Relaxed structures: P42/mnm ZnF2(100) on P4mm BaTiO3(110)

3 cells of ZnF2(100) on 2 of BaTiO3(110), with [01-1] along [1-10]; the film is strained by +4.8% and −1.5% in the plane and −2.1% along its normal. The learned potential PET-MAD placed the film on the substrate, for up to three pairs of terminations. DFT then relaxed up to 6 Å on each side of the interface, with the rest of the substrate held and the rest of the film rigid, and the same atoms of each slab alone.

The strained slab of P42/mnm ZnF2(100) alone (48 F and 24 Zn atoms), relaxed in r2SCAN+rVV10:
72
Lattice="0 5.6231 0 -8.0758 0 0 0 0 32" pbc="T T F"
F -3.949 0.426 7.002
F -6.64 2.302 7.001
F -1.257 4.177 7.001
Zn -4.963 1.773 7.925
Zn -7.654 3.648 7.924
Zn -2.27 5.523 7.925
F -2.802 1.631 8.8
F -5.494 3.504 8.8
F -0.109 5.379 8.8
F -5.591 0.659 9.414
F -0.205 2.536 9.415
F -2.899 4.409 9.414
Zn -7.48 0.819 10.285
Zn -2.095 2.693 10.284
Zn -4.787 4.567 10.285
F -1.27 1.009 11.169
F -3.962 2.882 11.167
F -6.654 4.757 11.167
F -3.967 0.078 11.678
F -6.659 1.952 11.679
F -1.275 3.826 11.679
Zn -4.785 1.754 12.567
Zn -7.477 3.629 12.567
Zn -2.093 5.503 12.567
F -2.917 1.554 13.469
F -5.609 3.428 13.469
F -0.225 5.302 13.469
F -5.609 0.617 13.957
F -0.225 2.491 13.957
F -2.917 4.366 13.957
Zn -7.478 0.817 14.859
Zn -2.094 2.691 14.859
Zn -4.786 4.566 14.859
F -1.268 1.019 15.763
F -3.96 2.893 15.763
F -6.652 4.768 15.763
F -3.96 0.082 16.247
F -6.652 1.956 16.247
F -1.268 3.831 16.247
Zn -4.785 1.754 17.152
Zn -7.477 3.629 17.152
Zn -2.093 5.503 17.152
F -2.917 1.554 18.054
F -5.609 3.428 18.054
F -0.225 5.302 18.054
F -5.609 0.617 18.542
F -0.225 2.491 18.542
F -2.917 4.366 18.542
Zn -7.478 0.817 19.444
Zn -2.094 2.691 19.444
Zn -4.786 4.566 19.444
F -1.274 1.017 20.337
F -3.966 2.892 20.337
F -6.658 4.766 20.337
F -3.965 0.077 20.841
F -6.657 1.951 20.841
F -1.273 3.825 20.841
Zn -4.786 1.756 21.735
Zn -7.478 3.631 21.735
Zn -2.094 5.505 21.735
F -2.902 1.583 22.612
F -5.594 3.457 22.612
F -0.21 5.332 22.612
F -5.539 0.684 23.198
F -0.155 2.558 23.198
F -2.847 4.432 23.198
Zn -7.559 0.797 24.085
Zn -2.175 2.672 24.085
Zn -4.867 4.546 24.085
F -1.16 1.294 25.009
F -3.852 3.168 25.009
F -6.544 5.043 25.009
